Relaxed structures from a DFT study of Te on Si's site at the coherent twin boundary on (111) in SiC (F-43m)

They can include metastable forms and reference structures, such as a clean host or a free molecule. Learned potentials proposed many of the starting structures, and made any amorphous part.

A guest at one site (C168Si167Te), relaxed in r2SCAN:
336
Lattice="9.2414 -5.3355 0 0 10.671 0 0 0 35.2273" pbc="T T T"
C 7.696 -2.671 1.87
C 3.077 -0.001 1.871
C 6.157 -0.003 1.874
C 9.237 -0.009 1.868
C 1.538 2.665 1.871
C 4.622 2.668 1.869
C 7.698 2.663 1.869
C 3.076 5.333 1.874
C 6.156 5.334 1.869
C 9.237 5.333 1.871
C 1.535 8 1.87
C 4.611 8.003 1.868
Si 9.239 -3.558 2.483
Si 4.617 -0.891 2.492
Si 7.698 -0.893 2.492
Si 3.085 1.78 2.482
Si 6.16 1.776 2.492
Si 9.238 1.767 2.479
Si 1.537 4.442 2.492
Si 4.618 4.446 2.492
Si 7.695 4.442 2.48
Si 3.076 7.112 2.492
Si 6.15 7.116 2.479
Si 1.539 9.779 2.483
C 4.617 -0.887 4.388
C 7.7 -0.895 4.388
C -0.001 1.778 4.389
C 3.098 1.788 4.374
C 6.165 1.778 4.387
C 1.541 4.441 4.388
C 4.623 4.449 4.387
C 7.698 4.444 4.385
C -0.001 7.094 4.372
C 3.076 7.115 4.388
C 6.144 7.123 4.372
C 1.54 9.78 4.389
Si 1.565 0.903 4.94
Si 9.24 3.53 4.937
Si 7.678 6.236 4.937
Si 3.084 -1.781 5.006
Si 6.157 -1.773 5.002
Si 4.631 0.891 5.003
Si 7.699 0.881 5.002
Si 0 3.56 5.006
Si 3.087 3.564 5.003
Si 6.156 3.553 5.004
Si 1.543 6.218 5.001
Si 4.613 6.226 5.002
C 9.236 3.397 6.847
C 7.56 6.3 6.847
C 3.079 -1.774 6.909
C 6.148 -1.767 6.901
C 4.647 0.898 6.903
C 7.703 0.869 6.902
C 1.695 0.978 6.853
C 0.004 3.553 6.909
C 3.102 3.574 6.903
C 6.166 3.559 6.907
C 1.544 6.207 6.901
C 4.604 6.235 6.902
Si 4.624 -2.664 7.541
Si 7.681 -2.604 7.546
Te 0.008 0.004 7.521
Si 3.158 -0.007 7.549
Si 6.167 0 7.537
Si 7.661 2.617 7.547
Si 1.574 2.738 7.549
Si 4.627 2.671 7.539
Si 0.005 5.336 7.541
Si 3.084 5.34 7.537
Si 6.097 5.325 7.547
Si 1.586 7.954 7.546
C 4.631 -2.66 9.437
C 7.712 -2.661 9.437
C 3.097 0.008 9.439
C 6.174 0.006 9.435
C 1.556 2.677 9.439
C 4.635 2.675 9.436
C 7.714 2.673 9.438
C 0.012 5.34 9.437
C 3.093 5.343 9.435
C 6.173 5.344 9.438
C 1.552 8.008 9.437
C 0.017 0.009 9.589
Si 7.667 -4.413 10.115
Si 3.095 -1.774 10.076
Si 6.164 -1.767 10.074
Si 1.601 0.924 10.116
Si 4.642 0.9 10.075
Si 7.712 0.885 10.075
Si 0.011 3.566 10.076
Si 3.101 3.569 10.075
Si 6.169 3.561 10.076
Si 1.552 6.221 10.074
Si 4.623 6.236 10.075
Si 0.012 8.845 10.115
C 7.703 -4.44 11.976
C 3.087 -1.775 11.956
C 6.167 -1.775 11.956
C 1.554 0.897 11.977
C 4.63 0.894 11.957
C 7.709 0.892 11.956
C 0.007 3.56 11.956
C 3.09 3.562 11.957
C 6.169 3.561 11.956
C 1.547 6.227 11.956
C 4.627 6.23 11.956
C 0.007 8.89 11.976
Si 6.158 -3.548 12.602
Si 1.553 -0.888 12.6
Si 4.627 -0.884 12.592
Si 7.707 -0.887 12.591
Si 0.008 1.789 12.6
Si 3.098 1.788 12.603
Si 6.17 1.782 12.592
Si 1.548 4.449 12.592
Si 7.702 4.446 12.601
Si 4.629 4.452 12.592
Si 0.007 7.106 12.602
Si 3.086 7.117 12.591
C 6.164 -3.553 14.477
C 1.546 -0.887 14.476
C 4.625 -0.886 14.472
C 7.706 -0.887 14.472
C 0.005 1.782 14.476
C 3.089 1.783 14.478
C 6.167 1.781 14.472
C 1.546 4.448 14.472
C 4.627 4.449 14.472
C 7.706 4.449 14.476
C 0.005 7.114 14.477
C 3.085 7.117 14.472
Si 4.624 -2.664 15.106
Si 7.705 -2.665 15.107
Si 0.004 0.002 15.108
Si 3.087 0.003 15.107
Si 6.165 0.002 15.105
Si 1.546 2.671 15.107
Si 4.628 2.671 15.107
Si 7.706 2.669 15.107
Si 0.005 5.335 15.106
Si 3.085 5.338 15.105
Si 6.165 5.339 15.107
Si 1.545 8.004 15.107
C 4.622 -2.666 16.987
C 7.703 -2.667 16.987
C 0.002 0.001 16.987
C 3.083 0.001 16.987
C 6.163 0.001 16.986
C 1.543 2.669 16.987
C 4.624 2.669 16.987
C 7.704 2.668 16.987
C 0.002 5.335 16.987
C 3.083 5.336 16.986
C 6.163 5.337 16.987
C 1.543 8.004 16.987
Si 7.703 -4.445 17.617
Si 3.082 -1.778 17.618
Si 6.163 -1.778 17.617
Si 1.542 0.89 17.617
Si 4.623 0.89 17.617
Si 7.703 0.889 17.617
Si 0.002 3.557 17.618
Si 3.083 3.558 17.617
Si 6.163 3.558 17.618
Si 1.542 6.225 17.617
Si 4.622 6.226 17.617
Si 0.002 8.893 17.617
C 7.701 -4.447 19.5
C 3.08 -1.779 19.5
C 6.161 -1.779 19.499
C 1.54 0.889 19.5
C 4.621 0.889 19.499
C 7.701 0.888 19.499
C 0 3.556 19.5
C 3.081 3.557 19.499
C 6.161 3.557 19.5
C 1.54 6.224 19.499
C 4.62 6.224 19.499
C 0 8.892 19.5
Si 6.16 -3.558 20.129
Si 1.54 -0.89 20.129
Si 4.62 -0.89 20.129
Si 7.701 -0.89 20.128
Si 0 1.778 20.129
Si 3.08 1.778 20.128
Si 6.161 1.778 20.128
Si 1.54 4.445 20.129
Si 4.62 4.446 20.128
Si 7.701 4.446 20.129
Si 0 7.113 20.129
Si 3.08 7.113 20.128
C 9.239 -3.559 22.013
C 4.619 -0.891 22.012
C 7.699 -0.891 22.012
C 3.079 1.777 22.012
C 6.159 1.777 22.012
C 9.239 1.777 22.012
C 1.538 4.445 22.012
C 4.619 4.445 22.012
C 7.699 4.445 22.013
C 3.079 7.112 22.012
C 6.159 7.112 22.012
C 1.538 9.78 22.013
Si 7.699 -2.67 22.64
Si 3.078 -0.002 22.64
Si 6.159 -0.002 22.641
Si 9.239 -0.002 22.64
Si 1.538 2.666 22.64
Si 4.619 2.666 22.64
Si 7.699 2.666 22.64
Si 3.078 5.334 22.641
Si 6.159 5.334 22.64
Si 9.239 5.334 22.641
Si 1.538 8.001 22.64
Si 4.618 8.002 22.64
C 7.698 -2.67 24.524
C 3.077 -0.003 24.524
C 6.157 -0.003 24.524
C 9.238 -0.003 24.524
C 1.537 2.665 24.524
C 4.617 2.665 24.524
C 7.698 2.665 24.524
C 3.077 5.333 24.524
C 6.157 5.333 24.524
C 9.238 5.333 24.524
C 1.537 8.001 24.524
C 4.617 8.001 24.524
Si 6.157 -1.781 25.157
Si 9.238 -1.781 25.157
Si 1.537 0.887 25.157
Si 4.617 0.887 25.157
Si 7.698 0.887 25.157
Si 3.077 3.554 25.157
Si 6.157 3.554 25.157
Si 9.238 3.554 25.157
Si 1.537 6.222 25.157
Si 4.617 6.222 25.157
Si 7.697 6.222 25.157
Si 3.077 8.89 25.157
C 6.156 -1.782 27.047
C 9.237 -1.782 27.047
C 1.536 0.886 27.047
C 4.616 0.886 27.047
C 7.697 0.886 27.047
C 3.076 3.554 27.047
C 6.156 3.554 27.047
C 9.237 3.554 27.047
C 1.536 6.222 27.047
C 4.616 6.222 27.047
C 7.697 6.222 27.047
C 3.076 8.889 27.047
Si 7.696 -2.671 27.673
Si 3.076 -0.003 27.673
Si 6.156 -0.003 27.673
Si 9.237 -0.003 27.674
Si 1.536 2.664 27.673
Si 4.616 2.664 27.674
Si 7.696 2.664 27.673
Si 3.076 5.332 27.673
Si 6.156 5.332 27.673
Si 9.237 5.332 27.673
Si 1.535 8 27.673
Si 4.616 8 27.674
C 7.695 -2.672 29.558
C 3.075 -0.004 29.558
C 6.155 -0.004 29.558
C 9.236 -0.004 29.558
C 1.535 2.664 29.558
C 4.615 2.664 29.558
C 7.695 2.664 29.558
C 3.075 5.332 29.558
C 6.155 5.332 29.558
C 9.236 5.332 29.557
C 1.534 7.999 29.558
C 4.615 7.999 29.558
Si 9.236 -3.561 30.185
Si 4.615 -0.893 30.186
Si 7.695 -0.893 30.186
Si 3.075 1.775 30.186
Si 6.155 1.774 30.186
Si 9.236 1.774 30.186
Si 1.535 4.442 30.186
Si 4.615 4.442 30.186
Si 7.695 4.442 30.185
Si 3.075 7.11 30.186
Si 6.155 7.11 30.186
Si 1.534 9.778 30.185
C 9.235 -3.561 32.07
C 4.615 -0.893 32.071
C 7.695 -0.894 32.071
C 3.074 1.774 32.071
C 6.155 1.774 32.071
C 9.235 1.774 32.071
C 1.534 4.442 32.071
C 4.615 4.442 32.071
C 7.695 4.442 32.07
C 3.074 7.11 32.071
C 6.155 7.11 32.071
C 1.534 9.778 32.07
Si 6.155 -1.782 32.698
Si 9.235 -1.783 32.696
Si 1.534 0.885 32.697
Si 4.615 0.885 32.698
Si 7.695 0.885 32.697
Si 3.075 3.553 32.698
Si 6.155 3.553 32.696
Si 9.235 3.553 32.697
Si 1.534 6.221 32.698
Si 4.614 6.221 32.697
Si 7.695 6.221 32.697
Si 3.074 8.889 32.696
C 6.155 -1.782 34.585
C 9.236 -1.784 34.583
C 1.535 0.885 34.584
C 4.615 0.886 34.585
C 7.695 0.884 34.584
C 3.075 3.553 34.585
C 6.156 3.554 34.583
C 9.236 3.553 34.584
C 1.534 6.22 34.585
C 4.614 6.221 34.584
C 7.695 6.221 34.584
C 3.074 8.889 34.583
Si 7.695 -2.671 35.206
Si 3.075 -0.003 35.207
Si 6.155 -0.004 35.21
Si 9.236 -0.006 35.206
Si 1.535 2.664 35.207
Si 4.617 2.665 35.207
Si 7.696 2.664 35.206
Si 3.075 5.332 35.21
Si 6.155 5.332 35.206
Si 9.236 5.332 35.206
Si 1.535 7.999 35.206
Si 4.613 8.001 35.206

A guest at one site (C168Si167Te), relaxed in r2SCAN:
336
Lattice="9.2414 -5.3355 0 0 10.671 0 0 0 35.2273" pbc="T T T"
C 4.615 -2.664 1.87
C 7.699 -2.67 1.874
C 0.001 0 1.884
C 3.081 0.003 1.874
C 6.162 0 1.877
C 1.544 2.666 1.874
C 4.628 2.671 1.87
C 7.705 2.666 1.874
C 0.001 5.328 1.87
C 3.081 5.335 1.877
C 6.162 5.338 1.874
C 1.538 8.002 1.874
Si 6.153 -3.552 2.494
Si 1.547 -0.893 2.505
Si 4.618 -0.888 2.502
Si 7.703 -0.893 2.502
Si 0.001 1.785 2.505
Si 3.089 1.783 2.493
Si 6.165 1.781 2.502
Si 1.54 4.442 2.502
Si 4.625 4.448 2.502
Si 7.697 4.443 2.505
Si 0.001 7.104 2.494
Si 3.078 7.116 2.502
C 6.146 -3.547 4.374
C 1.553 -0.896 4.398
C 4.619 -0.885 4.391
C 7.699 -0.894 4.391
C 0.001 1.792 4.398
C 3.097 1.788 4.374
C 6.167 1.778 4.391
C 1.544 4.442 4.391
C 7.69 4.439 4.398
C 4.624 4.451 4.391
C 0.001 7.095 4.374
C 3.076 7.114 4.391
Si 7.689 -4.439 4.994
Si 3.086 -1.781 5.015
Si 6.155 -1.772 5.013
Si 1.554 0.897 4.994
Si 4.63 0.893 5.013
Si 7.7 0.88 5.012
Si 0.001 3.562 5.015
Si 3.089 3.563 5.013
Si 6.157 3.554 5.015
Si 1.543 6.216 5.013
Si 4.613 6.228 5.012
Si 0.001 8.878 4.994
C 7.451 -4.3 6.896
C 3.073 -1.774 6.915
C 6.132 -1.749 6.903
C 7.692 0.849 6.903
C 4.661 0.901 6.904
C 1.791 1.034 6.895
C 0.001 3.547 6.915
C 3.111 3.585 6.904
C 6.171 3.562 6.915
C 1.551 6.184 6.903
C 4.582 6.236 6.903
C 0.002 8.601 6.896
Te 0 0 7.201
Si 4.619 -2.666 7.541
Si 6.161 0 7.534
Si 4.625 2.67 7.541
Si 0.002 5.332 7.541
Si 3.081 5.335 7.534
Si 7.656 -2.597 7.562
Si 3.165 0.005 7.562
Si 7.665 2.592 7.562
Si 1.587 2.738 7.562
Si 6.078 5.341 7.562
Si 1.58 7.927 7.562
C 4.624 -2.669 9.438
C 7.7 -2.655 9.444
C 3.093 -0.004 9.444
C 6.162 0 9.436
C 1.544 2.68 9.444
C 4.62 2.667 9.438
C 7.693 2.66 9.444
C 0.001 5.338 9.438
C 3.081 5.335 9.436
C 6.15 5.332 9.444
C 1.551 7.995 9.445
C 0.001 0 9.453
Si 7.689 -4.439 10.056
Si 3.087 -1.782 10.071
Si 6.157 -1.774 10.07
Si 1.554 0.897 10.056
Si 4.628 0.891 10.07
Si 7.7 0.883 10.07
Si 0.001 3.564 10.071
Si 3.086 3.562 10.07
Si 6.156 3.554 10.071
Si 1.543 6.218 10.07
Si 4.615 6.227 10.07
Si 0.001 8.878 10.056
C 7.702 -4.446 11.945
C 1.541 0.889 11.945
C 0.001 8.892 11.945
C 3.083 -1.779 11.955
C 6.16 -1.777 11.955
C 4.623 0.89 11.955
C 7.702 0.887 11.955
C 0.001 3.558 11.955
C 3.083 3.558 11.955
C 6.161 3.556 11.955
C 1.542 6.223 11.955
C 4.62 6.225 11.955
Si 6.161 -3.556 12.58
Si 1.541 -0.889 12.577
Si 4.621 -0.889 12.584
Si 7.702 -0.89 12.584
Si 0.001 1.779 12.577
Si 3.082 1.779 12.58
Si 6.162 1.778 12.584
Si 1.542 4.446 12.584
Si 4.622 4.447 12.584
Si 7.702 4.446 12.577
Si 0.001 7.113 12.58
Si 3.081 7.114 12.584
C 6.162 -3.557 14.466
C 1.541 -0.889 14.464
C 4.622 -0.889 14.469
C 7.702 -0.889 14.469
C 0.001 1.778 14.464
C 3.081 1.778 14.466
C 6.162 1.778 14.469
C 1.541 4.446 14.469
C 4.622 4.446 14.469
C 7.703 4.447 14.464
C 0.001 7.115 14.466
C 3.081 7.114 14.469
Si 4.622 -2.668 15.096
Si 7.702 -2.668 15.095
Si 0.001 0 15.093
Si 3.081 0 15.095
Si 6.162 0 15.097
Si 1.541 2.667 15.095
Si 4.621 2.668 15.096
Si 7.702 2.668 15.095
Si 0.001 5.336 15.096
Si 3.081 5.336 15.097
Si 6.162 5.335 15.095
Si 1.541 8.004 15.095
C 4.622 -2.668 16.981
C 7.702 -2.668 16.981
C 0.001 0 16.98
C 3.081 0 16.981
C 6.162 0 16.982
C 1.541 2.667 16.981
C 4.621 2.668 16.981
C 7.702 2.668 16.981
C 0.001 5.336 16.981
C 3.081 5.336 16.982
C 6.162 5.335 16.981
C 1.541 8.004 16.981
Si 7.702 -4.446 17.609
Si 3.081 -1.779 17.609
Si 6.162 -1.779 17.61
Si 1.541 0.889 17.609
Si 4.621 0.889 17.61
Si 7.702 0.89 17.61
Si 0.001 3.557 17.609
Si 3.081 3.557 17.61
Si 6.162 3.557 17.609
Si 1.541 6.225 17.61
Si 4.622 6.225 17.61
Si 0.001 8.893 17.609
C 7.702 -4.446 19.495
C 3.081 -1.779 19.495
C 6.162 -1.779 19.495
C 1.541 0.889 19.495
C 4.621 0.889 19.495
C 7.702 0.889 19.495
C 0.001 3.557 19.495
C 3.081 3.557 19.495
C 6.162 3.557 19.495
C 1.541 6.225 19.495
C 4.622 6.225 19.495
C 0.001 8.893 19.495
Si 6.162 -3.557 20.124
Si 1.541 -0.889 20.124
Si 4.622 -0.889 20.124
Si 7.702 -0.889 20.124
Si 0.001 1.779 20.124
Si 3.081 1.778 20.124
Si 6.162 1.779 20.124
Si 1.541 4.446 20.124
Si 4.622 4.446 20.124
Si 7.702 4.446 20.124
Si 0.001 7.114 20.124
Si 3.081 7.114 20.124
C 6.162 -3.557 22.009
C 1.541 -0.889 22.009
C 4.622 -0.889 22.009
C 7.702 -0.889 22.009
C 0.001 1.779 22.009
C 3.081 1.778 22.009
C 6.162 1.778 22.009
C 1.541 4.446 22.009
C 4.622 4.446 22.009
C 7.702 4.446 22.009
C 0.001 7.114 22.009
C 3.081 7.114 22.009
Si 4.622 -2.668 22.637
Si 7.702 -2.668 22.637
Si 0.001 0 22.637
Si 3.081 0 22.637
Si 6.162 0 22.637
Si 1.541 2.668 22.637
Si 4.622 2.668 22.638
Si 7.702 2.668 22.637
Si 0.001 5.336 22.638
Si 3.081 5.335 22.637
Si 6.162 5.335 22.637
Si 1.541 8.003 22.637
C 4.622 -2.668 24.522
C 7.702 -2.668 24.522
C 0.001 0 24.522
C 3.081 0 24.522
C 6.162 0 24.522
C 1.541 2.668 24.522
C 4.622 2.668 24.523
C 7.702 2.668 24.522
C 0.001 5.335 24.522
C 3.081 5.335 24.522
C 6.162 5.335 24.522
C 1.541 8.003 24.522
Si 7.702 -4.446 25.156
Si 3.081 -1.779 25.156
Si 6.162 -1.779 25.156
Si 1.541 0.889 25.156
Si 4.622 0.889 25.156
Si 7.702 0.889 25.156
Si 0.001 3.557 25.156
Si 3.081 3.557 25.156
Si 6.162 3.557 25.156
Si 1.541 6.225 25.156
Si 4.622 6.225 25.156
Si 0.001 8.892 25.156
C 7.702 -4.446 27.046
C 3.081 -1.779 27.047
C 6.162 -1.779 27.047
C 1.541 0.889 27.046
C 4.622 0.889 27.047
C 7.702 0.889 27.047
C 0.001 3.557 27.047
C 3.081 3.557 27.047
C 6.162 3.557 27.047
C 1.541 6.225 27.047
C 4.622 6.225 27.047
C 0.001 8.892 27.046
Si 4.622 -2.668 27.673
Si 7.702 -2.668 27.673
Si 0.001 0 27.673
Si 3.081 0 27.673
Si 6.162 0 27.673
Si 1.541 2.668 27.673
Si 4.622 2.668 27.673
Si 7.702 2.668 27.673
Si 0.001 5.335 27.673
Si 3.081 5.335 27.673
Si 6.162 5.335 27.673
Si 1.541 8.003 27.673
C 4.622 -2.668 29.559
C 7.702 -2.668 29.558
C 0.001 0 29.558
C 3.081 0 29.558
C 6.162 0 29.558
C 1.541 2.668 29.558
C 4.621 2.668 29.559
C 7.702 2.668 29.558
C 0.001 5.335 29.559
C 3.081 5.335 29.558
C 6.162 5.335 29.558
C 1.541 8.003 29.558
Si 6.162 -3.557 30.188
Si 1.541 -0.889 30.187
Si 4.622 -0.889 30.187
Si 7.702 -0.889 30.187
Si 0.001 1.778 30.187
Si 3.081 1.778 30.188
Si 6.162 1.778 30.187
Si 1.541 4.446 30.187
Si 4.622 4.446 30.187
Si 7.702 4.446 30.187
Si 0.001 7.114 30.188
Si 3.081 7.114 30.187
C 6.162 -3.557 32.074
C 1.541 -0.889 32.072
C 4.621 -0.889 32.073
C 7.702 -0.889 32.073
C 0.001 1.778 32.072
C 3.081 1.778 32.074
C 6.162 1.778 32.073
C 1.541 4.446 32.073
C 4.622 4.446 32.073
C 7.702 4.446 32.072
C 0.001 7.114 32.074
C 3.081 7.114 32.073
Si 7.703 -4.447 32.702
Si 3.081 -1.778 32.7
Si 6.162 -1.778 32.701
Si 1.54 0.889 32.702
Si 4.622 0.889 32.701
Si 7.702 0.889 32.701
Si 0.001 3.556 32.7
Si 3.081 3.557 32.701
Si 6.162 3.557 32.7
Si 1.541 6.224 32.701
Si 4.621 6.225 32.701
Si 0.001 8.893 32.702
C 7.703 -4.447 34.588
C 3.08 -1.778 34.586
C 6.161 -1.778 34.587
C 1.54 0.889 34.588
C 4.622 0.889 34.587
C 7.702 0.889 34.587
C 0.001 3.555 34.586
C 3.082 3.557 34.587
C 6.163 3.558 34.586
C 1.541 6.224 34.587
C 4.621 6.225 34.587
C 0.001 8.894 34.588
Si 4.619 -2.666 35.213
Si 7.701 -2.669 35.215
Si 0.001 0 35.22
Si 3.081 0.001 35.215
Si 6.162 0 35.216
Si 1.542 2.667 35.215
Si 4.624 2.669 35.213
Si 7.703 2.668 35.215
Si 0.001 5.333 35.213
Si 3.081 5.335 35.216
Si 6.162 5.337 35.215
Si 1.54 8.003 35.215
